Relaxed structures from a DFT study of these cases:
- a 2-atom W cluster on bare wurtzite ZnO(10-10)
- a single W adatom on bare wurtzite ZnO(10-10)
- a 3-atom W cluster on bare wurtzite ZnO(10-10)
- a 4-atom W cluster on bare wurtzite ZnO(10-10)
- a 5-atom W cluster on bare wurtzite ZnO(10-10)
- a 6-atom W cluster on bare wurtzite ZnO(10-10)

They can include metastable forms and reference structures, such as a clean host or a free molecule. Learned potentials proposed many of the starting structures, and made any amorphous part.

A slab (O64WZn64, net moment 4 μB), relaxed in r2SCAN+rVV10 with the first 64 atoms held:
129
Lattice="12.9027 0 0 0 10.3924 0 0 0 27.8" pbc="T T F"
O 1.607 1.972 2
O 4.833 1.972 2
O 8.059 1.972 2
O 11.284 1.972 2
O 1.607 7.168 2
O 4.833 7.168 2
O 8.059 7.168 2
O 11.284 7.168 2
Zn 1.607 0.163 2.344
Zn 4.833 0.163 2.344
Zn 8.059 0.163 2.344
Zn 11.284 0.163 2.344
Zn 1.607 5.359 2.344
Zn 4.833 5.359 2.344
Zn 8.059 5.359 2.344
Zn 11.284 5.359 2.344
Zn 3.22 2.578 2.815
Zn 6.446 2.578 2.815
Zn 9.671 2.578 2.815
Zn 12.897 2.578 2.815
Zn 3.22 7.774 2.815
Zn 6.446 7.774 2.815
Zn 9.671 7.774 2.815
Zn 12.897 7.774 2.815
O 3.22 4.541 2.964
O 6.446 4.541 2.964
O 9.671 4.541 2.964
O 12.897 4.541 2.964
O 3.22 9.737 2.964
O 6.446 9.737 2.964
O 9.671 9.737 2.964
O 12.897 9.737 2.964
O 3.22 1.941 4.765
O 6.446 1.941 4.765
O 9.671 1.941 4.765
O 12.897 1.941 4.765
O 3.22 7.137 4.765
O 6.446 7.137 4.765
O 9.671 7.137 4.765
O 12.897 7.137 4.765
Zn 3.22 5.179 4.878
Zn 6.446 5.179 4.878
Zn 9.671 5.179 4.878
Zn 12.897 5.179 4.878
Zn 3.22 10.376 4.878
Zn 6.446 10.376 4.878
Zn 9.671 10.376 4.878
Zn 12.897 10.376 4.878
Zn 1.607 2.556 5.675
Zn 4.833 2.556 5.675
Zn 8.059 2.556 5.675
Zn 11.284 2.556 5.675
Zn 1.607 7.752 5.675
Zn 4.833 7.752 5.675
Zn 8.059 7.752 5.675
Zn 11.284 7.752 5.675
O 1.607 4.53 5.758
O 4.833 4.53 5.758
O 8.059 4.53 5.758
O 11.284 4.53 5.758
O 1.607 9.726 5.758
O 4.833 9.726 5.758
O 8.059 9.726 5.758
O 11.284 9.726 5.758
O 8.059 1.929 7.543
O 1.607 1.932 7.568
O 4.854 1.936 7.563
O 11.263 1.936 7.563
Zn 1.607 5.147 7.643
Zn 4.819 5.15 7.638
Zn 8.058 5.155 7.633
Zn 11.297 5.15 7.638
O 1.607 7.127 7.56
O 4.823 7.131 7.559
O 8.059 7.136 7.56
O 11.294 7.131 7.559
Zn 1.607 10.352 7.65
Zn 4.838 10.361 7.636
Zn 8.058 10.364 7.625
Zn 11.279 10.362 7.636
Zn 6.439 7.747 8.439
Zn 9.679 7.746 8.439
Zn -0.001 7.782 8.441
Zn 3.215 7.782 8.441
Zn 3.235 2.565 8.452
Zn 6.482 2.604 8.477
Zn 9.635 2.604 8.477
Zn 12.882 2.565 8.452
O 6.44 4.563 8.529
O 9.677 4.564 8.529
O 3.216 4.527 8.551
O 12.901 4.527 8.551
O 3.23 9.741 8.566
O 6.461 9.711 8.559
O 9.656 9.711 8.559
O 12.887 9.741 8.566
O 6.47 1.965 10.336
O 9.648 1.965 10.335
Zn 6.375 0.043 10.406
Zn 9.742 0.043 10.405
O 3.233 1.936 10.374
O 12.884 1.936 10.374
O -0.001 7.13 10.351
O 3.215 7.13 10.351
O 6.436 7.106 10.361
O 9.681 7.106 10.361
Zn 6.467 5.09 10.491
Zn 9.65 5.09 10.491
Zn 3.22 5.157 10.495
Zn 12.897 5.157 10.495
Zn 3.23 10.368 10.523
Zn 12.886 10.368 10.524
Zn 1.607 2.749 10.971
Zn 4.869 2.752 10.994
Zn 11.249 2.752 10.994
Zn 8.059 7.801 10.987
Zn 1.607 7.947 10.974
Zn 4.825 7.925 10.978
Zn 11.293 7.925 10.979
O 8.059 4.482 11.29
O 1.607 4.56 11.315
O 4.828 4.571 11.32
O 11.289 4.571 11.32
O 4.865 9.738 11.332
O 11.252 9.738 11.332
O 1.607 9.756 11.324
O 8.059 9.68 11.371
Zn 8.059 2.608 11.567
W 8.062 0.411 12.972

A slab (O64WZn64), relaxed in r2SCAN+rVV10 with the first 64 atoms held:
129
Lattice="12.9027 0 0 0 10.3924 0 0 0 27.8" pbc="T T F"
O 1.607 1.972 2
O 4.833 1.972 2
O 8.059 1.972 2
O 11.284 1.972 2
O 1.607 7.168 2
O 4.833 7.168 2
O 8.059 7.168 2
O 11.284 7.168 2
Zn 1.607 0.163 2.344
Zn 4.833 0.163 2.344
Zn 8.059 0.163 2.344
Zn 11.284 0.163 2.344
Zn 1.607 5.359 2.344
Zn 4.833 5.359 2.344
Zn 8.059 5.359 2.344
Zn 11.284 5.359 2.344
Zn 3.22 2.578 2.815
Zn 6.446 2.578 2.815
Zn 9.671 2.578 2.815
Zn 12.897 2.578 2.815
Zn 3.22 7.774 2.815
Zn 6.446 7.774 2.815
Zn 9.671 7.774 2.815
Zn 12.897 7.774 2.815
O 3.22 4.541 2.964
O 6.446 4.541 2.964
O 9.671 4.541 2.964
O 12.897 4.541 2.964
O 3.22 9.737 2.964
O 6.446 9.737 2.964
O 9.671 9.737 2.964
O 12.897 9.737 2.964
O 3.22 1.941 4.765
O 6.446 1.941 4.765
O 9.671 1.941 4.765
O 12.897 1.941 4.765
O 3.22 7.137 4.765
O 6.446 7.137 4.765
O 9.671 7.137 4.765
O 12.897 7.137 4.765
Zn 3.22 5.179 4.878
Zn 6.446 5.179 4.878
Zn 9.671 5.179 4.878
Zn 12.897 5.179 4.878
Zn 3.22 10.376 4.878
Zn 6.446 10.376 4.878
Zn 9.671 10.376 4.878
Zn 12.897 10.376 4.878
Zn 1.607 2.556 5.675
Zn 4.833 2.556 5.675
Zn 8.059 2.556 5.675
Zn 11.284 2.556 5.675
Zn 1.607 7.752 5.675
Zn 4.833 7.752 5.675
Zn 8.059 7.752 5.675
Zn 11.284 7.752 5.675
O 1.607 4.53 5.758
O 4.833 4.53 5.758
O 8.059 4.53 5.758
O 11.284 4.53 5.758
O 1.607 9.726 5.758
O 4.833 9.726 5.758
O 8.059 9.726 5.758
O 11.284 9.726 5.758
O 11.282 1.928 7.541
O 4.826 1.94 7.574
O 8.053 1.898 7.568
O 1.644 1.962 7.559
Zn 1.634 5.195 7.611
Zn 8.042 5.171 7.622
Zn 11.258 5.177 7.625
O 4.798 7.148 7.597
O 8.071 7.144 7.577
O 11.27 7.138 7.559
O 1.585 7.157 7.563
Zn 11.223 10.35 7.607
Zn 1.653 10.387 7.593
Zn 4.861 10.352 7.642
Zn 4.824 5.166 7.653
Zn 8.099 10.305 7.693
Zn 12.899 2.614 8.364
O 0.006 9.756 8.376
Zn 9.673 2.483 8.483
Zn 3.232 2.624 8.472
Zn 6.456 2.58 8.454
O 9.654 4.457 8.475
O 0.001 4.561 8.475
Zn 3.166 7.767 8.51
Zn 6.445 7.751 8.472
Zn 9.702 7.791 8.521
Zn 12.864 7.782 8.507
O 6.442 4.545 8.557
O 3.208 4.582 8.598
O 3.219 9.745 8.56
O 6.45 9.715 8.57
O 9.715 9.745 8.654
Zn 12.777 0.014 10.185
O 12.882 2.024 10.268
Zn 9.47 5.05 10.343
Zn 0.166 5.203 10.342
O 9.585 7.024 10.347
O 3.21 1.885 10.388
O 6.392 1.907 10.362
O 9.789 1.911 10.423
O 6.456 7.154 10.417
O 12.883 7.157 10.358
Zn 3.268 10.333 10.437
Zn 6.455 5.169 10.524
O 3.034 7.299 10.471
Zn 6.494 10.331 10.523
Zn 3.154 5.305 10.559
Zn 10.082 10.273 10.761
Zn 8.082 2.543 10.996
Zn 1.604 2.717 10.994
Zn 4.815 2.8 10.972
Zn 11.328 2.904 10.986
Zn 4.787 7.889 11
Zn 8.105 8.031 10.985
O 11.276 4.78 11.169
Zn 1.429 8.281 11.228
O 8.004 4.379 11.308
O 1.604 4.52 11.348
O 4.785 4.618 11.274
O 4.83 9.728 11.307
O 8.217 9.854 11.252
Zn 11.215 6.797 11.419
W 12.251 9.429 12.408
O 11.382 7.935 12.924
O 12.49 0.318 13.505

A slab (O64WZn64, net moment 4 μB), relaxed in PBEsol with the first 64 atoms held:
129
Lattice="12.9027 0 0 0 10.3924 0 0 0 27.8" pbc="T T F"
O 1.607 1.972 2
O 4.833 1.972 2
O 8.059 1.972 2
O 11.284 1.972 2
O 1.607 7.168 2
O 4.833 7.168 2
O 8.059 7.168 2
O 11.284 7.168 2
Zn 1.607 0.163 2.344
Zn 4.833 0.163 2.344
Zn 8.059 0.163 2.344
Zn 11.284 0.163 2.344
Zn 1.607 5.359 2.344
Zn 4.833 5.359 2.344
Zn 8.059 5.359 2.344
Zn 11.284 5.359 2.344
Zn 3.22 2.578 2.815
Zn 6.446 2.578 2.815
Zn 9.671 2.578 2.815
Zn 12.897 2.578 2.815
Zn 3.22 7.774 2.815
Zn 6.446 7.774 2.815
Zn 9.671 7.774 2.815
Zn 12.897 7.774 2.815
O 3.22 4.541 2.964
O 6.446 4.541 2.964
O 9.671 4.541 2.964
O 12.897 4.541 2.964
O 3.22 9.737 2.964
O 6.446 9.737 2.964
O 9.671 9.737 2.964
O 12.897 9.737 2.964
O 3.22 1.941 4.765
O 6.446 1.941 4.765
O 9.671 1.941 4.765
O 12.897 1.941 4.765
O 3.22 7.137 4.765
O 6.446 7.137 4.765
O 9.671 7.137 4.765
O 12.897 7.137 4.765
Zn 3.22 5.179 4.878
Zn 6.446 5.179 4.878
Zn 9.671 5.179 4.878
Zn 12.897 5.179 4.878
Zn 3.22 10.376 4.878
Zn 6.446 10.376 4.878
Zn 9.671 10.376 4.878
Zn 12.897 10.376 4.878
Zn 1.607 2.556 5.675
Zn 4.833 2.556 5.675
Zn 8.059 2.556 5.675
Zn 11.284 2.556 5.675
Zn 1.607 7.752 5.675
Zn 4.833 7.752 5.675
Zn 8.059 7.752 5.675
Zn 11.284 7.752 5.675
O 1.607 4.53 5.758
O 4.833 4.53 5.758
O 8.059 4.53 5.758
O 11.284 4.53 5.758
O 1.607 9.726 5.758
O 4.833 9.726 5.758
O 8.059 9.726 5.758
O 11.284 9.726 5.758
O 8.059 1.931 7.549
O 1.607 1.932 7.571
O 4.851 1.936 7.566
O 11.266 1.936 7.566
Zn 1.607 5.146 7.648
Zn 4.82 5.149 7.642
Zn 11.297 5.149 7.642
Zn 8.059 5.156 7.638
O 1.607 7.127 7.564
O 4.825 7.131 7.564
O 8.059 7.138 7.567
O 11.293 7.131 7.564
Zn 4.836 10.36 7.641
Zn 8.058 10.364 7.63
Zn 11.281 10.36 7.641
Zn 1.607 10.351 7.654
Zn 6.438 7.749 8.45
Zn 9.679 7.749 8.45
Zn 0 7.782 8.45
Zn 3.215 7.782 8.45
Zn 3.233 2.566 8.459
Zn 6.478 2.604 8.481
Zn 9.639 2.604 8.481
Zn 12.884 2.567 8.459
O 6.441 4.565 8.544
O 9.676 4.565 8.544
O 3.217 4.53 8.564
O 12.9 4.53 8.564
O 3.229 9.742 8.579
O 6.461 9.717 8.577
O 9.656 9.717 8.577
O 12.888 9.742 8.579
O 6.466 1.97 10.347
O 9.651 1.97 10.346
Zn 6.357 0.048 10.425
Zn 9.76 0.048 10.425
O 3.23 1.935 10.386
O 12.887 1.935 10.386
O 0.001 7.128 10.365
O 3.213 7.128 10.365
O 6.432 7.104 10.377
O 9.685 7.104 10.377
Zn 6.464 5.088 10.51
Zn 9.653 5.088 10.51
Zn 3.218 5.158 10.515
Zn 12.899 5.157 10.516
Zn 3.227 10.369 10.542
Zn 12.89 10.369 10.543
Zn 1.607 2.764 10.969
Zn 4.862 2.769 10.988
Zn 11.255 2.769 10.988
Zn 8.059 7.794 10.995
Zn 4.821 7.94 10.978
Zn 11.297 7.94 10.978
Zn 1.607 7.964 10.971
O 8.059 4.493 11.323
O 1.607 4.568 11.347
O 4.827 4.581 11.35
O 11.29 4.581 11.351
O 4.857 9.745 11.367
O 8.058 9.677 11.394
O 11.26 9.745 11.367
O 1.607 9.765 11.358
Zn 8.059 2.618 11.559
W 8.061 0.433 12.935

A slab (O64WZn64, net moment 4 μB), relaxed in rev-vdW-DF2 with the first 64 atoms held:
129
Lattice="12.9027 0 0 0 10.3924 0 0 0 27.8" pbc="T T F"
O 1.607 1.972 2
O 4.833 1.972 2
O 8.059 1.972 2
O 11.284 1.972 2
O 1.607 7.168 2
O 4.833 7.168 2
O 8.059 7.168 2
O 11.284 7.168 2
Zn 1.607 0.163 2.344
Zn 4.833 0.163 2.344
Zn 8.059 0.163 2.344
Zn 11.284 0.163 2.344
Zn 1.607 5.359 2.344
Zn 4.833 5.359 2.344
Zn 8.059 5.359 2.344
Zn 11.284 5.359 2.344
Zn 3.22 2.578 2.815
Zn 6.446 2.578 2.815
Zn 9.671 2.578 2.815
Zn 12.897 2.578 2.815
Zn 3.22 7.774 2.815
Zn 6.446 7.774 2.815
Zn 9.671 7.774 2.815
Zn 12.897 7.774 2.815
O 3.22 4.541 2.964
O 6.446 4.541 2.964
O 9.671 4.541 2.964
O 12.897 4.541 2.964
O 3.22 9.737 2.964
O 6.446 9.737 2.964
O 9.671 9.737 2.964
O 12.897 9.737 2.964
O 3.22 1.941 4.765
O 6.446 1.941 4.765
O 9.671 1.941 4.765
O 12.897 1.941 4.765
O 3.22 7.137 4.765
O 6.446 7.137 4.765
O 9.671 7.137 4.765
O 12.897 7.137 4.765
Zn 3.22 5.179 4.878
Zn 6.446 5.179 4.878
Zn 9.671 5.179 4.878
Zn 12.897 5.179 4.878
Zn 3.22 10.376 4.878
Zn 6.446 10.376 4.878
Zn 9.671 10.376 4.878
Zn 12.897 10.376 4.878
Zn 1.607 2.556 5.675
Zn 4.833 2.556 5.675
Zn 8.059 2.556 5.675
Zn 11.284 2.556 5.675
Zn 1.607 7.752 5.675
Zn 4.833 7.752 5.675
Zn 8.059 7.752 5.675
Zn 11.284 7.752 5.675
O 1.607 4.53 5.758
O 4.833 4.53 5.758
O 8.059 4.53 5.758
O 11.284 4.53 5.758
O 1.607 9.726 5.758
O 4.833 9.726 5.758
O 8.059 9.726 5.758
O 11.284 9.726 5.758
O 1.607 1.934 7.593
O 4.853 1.938 7.59
O 8.059 1.933 7.571
O 11.264 1.938 7.59
O 1.607 7.13 7.586
O 4.824 7.133 7.585
O 8.059 7.137 7.585
O 11.293 7.133 7.585
Zn 1.607 5.137 7.673
Zn 4.82 5.139 7.666
Zn 8.058 5.145 7.661
Zn 11.297 5.139 7.666
Zn 1.607 10.342 7.68
Zn 4.834 10.352 7.665
Zn 8.058 10.354 7.653
Zn 11.283 10.352 7.665
Zn 3.233 2.554 8.519
Zn 6.479 2.587 8.545
Zn 9.638 2.588 8.545
Zn 12.883 2.554 8.519
Zn 6.439 7.735 8.506
Zn 9.678 7.734 8.506
Zn 3.216 7.77 8.509
Zn 12.901 7.77 8.509
O 3.217 4.531 8.623
O 12.9 4.531 8.623
O 6.441 4.563 8.601
O 9.676 4.563 8.601
O 3.229 9.743 8.64
O 6.461 9.715 8.628
O 9.656 9.715 8.627
O 12.888 9.743 8.64
O 6.476 1.965 10.431
O 9.641 1.965 10.43
O -0.001 7.126 10.44
O 3.215 7.126 10.44
O 6.435 7.105 10.447
O 9.683 7.105 10.447
Zn 6.362 0.032 10.492
Zn 9.755 0.032 10.491
O 3.232 1.933 10.462
O 12.885 1.933 10.462
Zn 3.22 5.144 10.592
Zn 6.464 5.078 10.582
Zn 9.653 5.078 10.582
Zn 12.897 5.144 10.592
Zn 3.228 10.356 10.624
Zn 12.889 10.356 10.624
Zn 1.607 2.739 11.118
Zn 4.869 2.743 11.134
Zn 11.248 2.743 11.134
Zn 8.059 7.767 11.145
Zn 1.607 7.935 11.121
Zn 4.824 7.915 11.126
Zn 11.294 7.915 11.126
O 8.058 4.502 11.438
O 1.607 4.564 11.462
O 4.829 4.574 11.465
O 11.288 4.574 11.465
O 4.867 9.741 11.478
O 8.059 9.677 11.518
O 11.25 9.741 11.479
O 1.607 9.757 11.476
Zn 8.059 2.618 11.701
W 8.061 0.411 13.092

A slab (O64W2Zn64), relaxed in r2SCAN+rVV10 with the first 64 atoms held:
130
Lattice="12.9027 0 0 0 10.3924 0 0 0 27.8" pbc="T T F"
O 1.607 1.972 2
O 4.833 1.972 2
O 8.059 1.972 2
O 11.284 1.972 2
O 1.607 7.168 2
O 4.833 7.168 2
O 8.059 7.168 2
O 11.284 7.168 2
Zn 1.607 0.163 2.344
Zn 4.833 0.163 2.344
Zn 8.059 0.163 2.344
Zn 11.284 0.163 2.344
Zn 1.607 5.359 2.344
Zn 4.833 5.359 2.344
Zn 8.059 5.359 2.344
Zn 11.284 5.359 2.344
Zn 3.22 2.578 2.815
Zn 6.446 2.578 2.815
Zn 9.671 2.578 2.815
Zn 12.897 2.578 2.815
Zn 3.22 7.774 2.815
Zn 6.446 7.774 2.815
Zn 9.671 7.774 2.815
Zn 12.897 7.774 2.815
O 3.22 4.541 2.964
O 6.446 4.541 2.964
O 9.671 4.541 2.964
O 12.897 4.541 2.964
O 3.22 9.737 2.964
O 6.446 9.737 2.964
O 9.671 9.737 2.964
O 12.897 9.737 2.964
O 3.22 1.941 4.765
O 6.446 1.941 4.765
O 9.671 1.941 4.765
O 12.897 1.941 4.765
O 3.22 7.137 4.765
O 6.446 7.137 4.765
O 9.671 7.137 4.765
O 12.897 7.137 4.765
Zn 3.22 5.179 4.878
Zn 6.446 5.179 4.878
Zn 9.671 5.179 4.878
Zn 12.897 5.179 4.878
Zn 3.22 10.376 4.878
Zn 6.446 10.376 4.878
Zn 9.671 10.376 4.878
Zn 12.897 10.376 4.878
Zn 1.607 2.556 5.675
Zn 4.833 2.556 5.675
Zn 8.059 2.556 5.675
Zn 11.284 2.556 5.675
Zn 1.607 7.752 5.675
Zn 4.833 7.752 5.675
Zn 8.059 7.752 5.675
Zn 11.284 7.752 5.675
O 1.607 4.53 5.758
O 4.833 4.53 5.758
O 8.059 4.53 5.758
O 11.284 4.53 5.758
O 1.607 9.726 5.758
O 4.833 9.726 5.758
O 8.059 9.726 5.758
O 11.284 9.726 5.758
O 1.613 1.926 7.538
O 4.827 1.926 7.538
O 8.036 1.936 7.574
O 11.307 1.937 7.574
Zn 8.068 5.14 7.643
Zn 11.275 5.14 7.643
Zn 1.581 5.163 7.627
Zn 4.859 5.163 7.627
O 1.592 7.146 7.561
O 4.848 7.146 7.561
O 8.066 7.128 7.561
O 11.277 7.127 7.561
Zn 1.605 10.365 7.623
Zn 4.835 10.366 7.623
Zn 8.053 10.363 7.647
Zn 11.29 10.363 7.647
Zn 3.22 2.654 8.431
Zn 3.22 7.714 8.441
Zn 9.671 7.785 8.442
Zn 9.671 2.55 8.459
Zn 0.047 2.58 8.507
Zn 6.394 2.58 8.507
O 6.454 4.545 8.54
O 12.889 4.545 8.54
O 3.22 4.609 8.487
Zn 6.461 7.757 8.45
Zn 12.881 7.757 8.45
O 9.671 4.516 8.551
O 0.015 9.722 8.588
O 3.22 9.688 8.559
O 6.424 9.722 8.589
O 9.671 9.745 8.579
O 3.221 2.059 10.243
Zn 3.219 0.164 10.289
O 9.671 7.122 10.348
O 9.671 1.928 10.391
O 0.032 1.952 10.378
O 6.409 1.952 10.378
O 3.22 7.048 10.354
O 6.456 7.098 10.366
O 12.886 7.096 10.366
Zn 6.512 0.036 10.46
Zn 12.83 0.035 10.458
Zn 3.22 4.972 10.47
Zn 0.023 5.069 10.504
Zn 6.417 5.071 10.504
Zn 9.671 5.144 10.492
Zn 9.671 10.363 10.547
Zn 8.026 2.747 10.986
Zn 11.317 2.745 10.985
Zn 1.614 7.759 10.993
Zn 4.826 7.761 10.994
Zn 8.065 7.912 10.988
Zn 11.278 7.912 10.989
O 1.609 4.475 11.311
O 4.832 4.478 11.312
O 8.064 4.565 11.321
O 11.278 4.563 11.321
O 1.641 9.639 11.385
O 4.798 9.64 11.391
O 8.037 9.723 11.352
O 11.305 9.723 11.352
Zn 1.701 2.595 11.578
Zn 4.741 2.597 11.575
W 2.092 0.382 12.905
W 4.342 0.387 12.905

A slab (O64W2Zn64), relaxed in r2SCAN+rVV10 with the first 64 atoms held:
130
Lattice="12.9027 0 0 0 10.3924 0 0 0 27.8" pbc="T T F"
O 1.607 1.972 2
O 4.833 1.972 2
O 8.059 1.972 2
O 11.284 1.972 2
O 1.607 7.168 2
O 4.833 7.168 2
O 8.059 7.168 2
O 11.284 7.168 2
Zn 1.607 0.163 2.344
Zn 4.833 0.163 2.344
Zn 8.059 0.163 2.344
Zn 11.284 0.163 2.344
Zn 1.607 5.359 2.344
Zn 4.833 5.359 2.344
Zn 8.059 5.359 2.344
Zn 11.284 5.359 2.344
Zn 3.22 2.578 2.815
Zn 6.446 2.578 2.815
Zn 9.671 2.578 2.815
Zn 12.897 2.578 2.815
Zn 3.22 7.774 2.815
Zn 6.446 7.774 2.815
Zn 9.671 7.774 2.815
Zn 12.897 7.774 2.815
O 3.22 4.541 2.964
O 6.446 4.541 2.964
O 9.671 4.541 2.964
O 12.897 4.541 2.964
O 3.22 9.737 2.964
O 6.446 9.737 2.964
O 9.671 9.737 2.964
O 12.897 9.737 2.964
O 3.22 1.941 4.765
O 6.446 1.941 4.765
O 9.671 1.941 4.765
O 12.897 1.941 4.765
O 3.22 7.137 4.765
O 6.446 7.137 4.765
O 9.671 7.137 4.765
O 12.897 7.137 4.765
Zn 3.22 5.179 4.878
Zn 6.446 5.179 4.878
Zn 9.671 5.179 4.878
Zn 12.897 5.179 4.878
Zn 3.22 10.376 4.878
Zn 6.446 10.376 4.878
Zn 9.671 10.376 4.878
Zn 12.897 10.376 4.878
Zn 1.607 2.556 5.675
Zn 4.833 2.556 5.675
Zn 8.059 2.556 5.675
Zn 11.284 2.556 5.675
Zn 1.607 7.752 5.675
Zn 4.833 7.752 5.675
Zn 8.059 7.752 5.675
Zn 11.284 7.752 5.675
O 1.607 4.53 5.758
O 4.833 4.53 5.758
O 8.059 4.53 5.758
O 11.284 4.53 5.758
O 1.607 9.726 5.758
O 4.833 9.726 5.758
O 8.059 9.726 5.758
O 11.284 9.726 5.758
O 8.065 1.927 7.54
O 11.301 1.907 7.542
O 8.083 7.139 7.544
O 11.338 7.115 7.538
O 1.592 1.923 7.581
O 4.797 1.943 7.559
Zn 11.316 5.143 7.641
Zn 1.596 5.174 7.645
Zn 4.851 5.188 7.63
Zn 8.081 5.17 7.634
O 1.642 7.162 7.614
O 4.853 7.166 7.575
Zn 1.53 10.34 7.63
Zn 11.277 10.337 7.633
Zn 4.808 10.371 7.631
Zn 8.02 10.363 7.603
Zn 3.196 2.631 8.434
Zn 6.447 2.592 8.39
Zn 9.699 2.597 8.424
Zn 12.86 2.545 8.525
O 6.457 4.536 8.505
O 9.691 4.541 8.517
Zn 9.718 7.681 8.469
Zn 12.89 7.735 8.527
Zn 3.272 7.766 8.525
Zn 6.489 7.776 8.479
O 9.625 9.668 8.462
O 0.013 4.513 8.567
O 3.232 4.585 8.553
O 3.195 9.747 8.574
O 12.852 9.709 8.617
O 6.413 9.762 8.571
O 9.671 1.871 10.243
Zn 2.773 0.102 10.306
O 6.428 1.916 10.269
O 9.898 7.015 10.309
O 6.632 7.096 10.3
Zn 9.598 10.26 10.293
O 0.01 1.797 10.385
O 3.2 1.957 10.386
Zn 6.558 5.141 10.448
O 12.889 7.119 10.436
Zn 6.603 10.344 10.445
Zn 9.78 5.051 10.507
Zn 12.832 5.138 10.531
Zn 3.264 5.215 10.493
O 3.405 7.255 10.503
Zn 12.625 10.226 10.598
Zn 8.085 2.66 10.95
Zn 4.86 2.773 10.948
Zn 1.515 2.796 10.98
Zn 1.646 7.834 11.041
Zn 8.368 7.757 11.166
Zn 11.259 2.442 11.33
O 11.329 4.308 11.314
O 8.124 4.472 11.283
O 1.638 4.61 11.267
O 4.895 4.595 11.258
Zn 5.095 7.654 11.33
Zn 11.348 7.997 11.329
O 1.465 9.675 11.329
W 10.26 9.955 12.634
W 7.224 9.328 12.679
O 11.299 0.971 12.778
O 5.747 8.359 13
O 8.695 9.851 13.718

A slab (O64W2Zn64), relaxed in PBEsol with the first 64 atoms held:
130
Lattice="12.9027 0 0 0 10.3924 0 0 0 27.8" pbc="T T F"
O 1.607 1.972 2
O 4.833 1.972 2
O 8.059 1.972 2
O 11.284 1.972 2
O 1.607 7.168 2
O 4.833 7.168 2
O 8.059 7.168 2
O 11.284 7.168 2
Zn 1.607 0.163 2.344
Zn 4.833 0.163 2.344
Zn 8.059 0.163 2.344
Zn 11.284 0.163 2.344
Zn 1.607 5.359 2.344
Zn 4.833 5.359 2.344
Zn 8.059 5.359 2.344
Zn 11.284 5.359 2.344
Zn 3.22 2.578 2.815
Zn 6.446 2.578 2.815
Zn 9.671 2.578 2.815
Zn 12.897 2.578 2.815
Zn 3.22 7.774 2.815
Zn 6.446 7.774 2.815
Zn 9.671 7.774 2.815
Zn 12.897 7.774 2.815
O 3.22 4.541 2.964
O 6.446 4.541 2.964
O 9.671 4.541 2.964
O 12.897 4.541 2.964
O 3.22 9.737 2.964
O 6.446 9.737 2.964
O 9.671 9.737 2.964
O 12.897 9.737 2.964
O 3.22 1.941 4.765
O 6.446 1.941 4.765
O 9.671 1.941 4.765
O 12.897 1.941 4.765
O 3.22 7.137 4.765
O 6.446 7.137 4.765
O 9.671 7.137 4.765
O 12.897 7.137 4.765
Zn 3.22 5.179 4.878
Zn 6.446 5.179 4.878
Zn 9.671 5.179 4.878
Zn 12.897 5.179 4.878
Zn 3.22 10.376 4.878
Zn 6.446 10.376 4.878
Zn 9.671 10.376 4.878
Zn 12.897 10.376 4.878
Zn 1.607 2.556 5.675
Zn 4.833 2.556 5.675
Zn 8.059 2.556 5.675
Zn 11.284 2.556 5.675
Zn 1.607 7.752 5.675
Zn 4.833 7.752 5.675
Zn 8.059 7.752 5.675
Zn 11.284 7.752 5.675
O 1.607 4.53 5.758
O 4.833 4.53 5.758
O 8.059 4.53 5.758
O 11.284 4.53 5.758
O 1.607 9.726 5.758
O 4.833 9.726 5.758
O 8.059 9.726 5.758
O 11.284 9.726 5.758
O 1.606 1.922 7.538
O 4.834 1.922 7.538
O 8.037 1.933 7.578
O 11.306 1.933 7.578
Zn 8.067 5.137 7.648
Zn 11.276 5.137 7.647
Zn 1.579 5.169 7.63
Zn 4.861 5.169 7.63
O 8.063 7.125 7.565
O 11.279 7.125 7.565
O 1.595 7.153 7.568
O 4.845 7.153 7.568
Zn 1.605 10.36 7.631
Zn 4.835 10.36 7.631
Zn 8.053 10.358 7.653
Zn 11.29 10.358 7.653
Zn 3.22 2.66 8.402
Zn 9.671 2.549 8.463
Zn 0.043 2.574 8.513
Zn 6.397 2.574 8.513
O 3.22 4.612 8.489
Zn 3.22 7.724 8.461
Zn 6.461 7.756 8.464
Zn 9.671 7.778 8.451
Zn 12.882 7.756 8.464
O 6.451 4.541 8.551
O 9.671 4.516 8.562
O 12.891 4.541 8.551
O 0.016 9.723 8.607
O 3.22 9.703 8.593
O 6.424 9.723 8.607
O 9.671 9.739 8.589
O 3.22 2.099 10.224
Zn 3.22 0.2 10.319
O 0.034 1.945 10.393
O 6.406 1.945 10.393
O 9.671 1.918 10.398
O 3.22 7.023 10.363
O 6.464 7.083 10.381
O 9.671 7.112 10.364
O 12.879 7.083 10.381
Zn 6.518 0.027 10.482
Zn 12.825 0.027 10.482
Zn 3.22 4.953 10.475
Zn 0.019 5.059 10.52
Zn 6.421 5.059 10.52
Zn 9.671 5.136 10.511
Zn 9.671 10.354 10.559
Zn 8.029 2.749 10.977
Zn 11.313 2.749 10.977
Zn 1.615 7.726 11.014
Zn 4.825 7.726 11.014
Zn 8.067 7.921 10.987
Zn 11.276 7.921 10.987
O 1.608 4.481 11.34
O 4.832 4.481 11.34
O 8.065 4.559 11.349
O 11.277 4.559 11.349
O 1.634 9.601 11.439
O 4.806 9.6 11.439
O 8.042 9.725 11.384
O 11.301 9.725 11.385
Zn 1.707 2.596 11.559
Zn 4.732 2.596 11.558
W 2.109 0.394 12.877
W 4.33 0.394 12.877
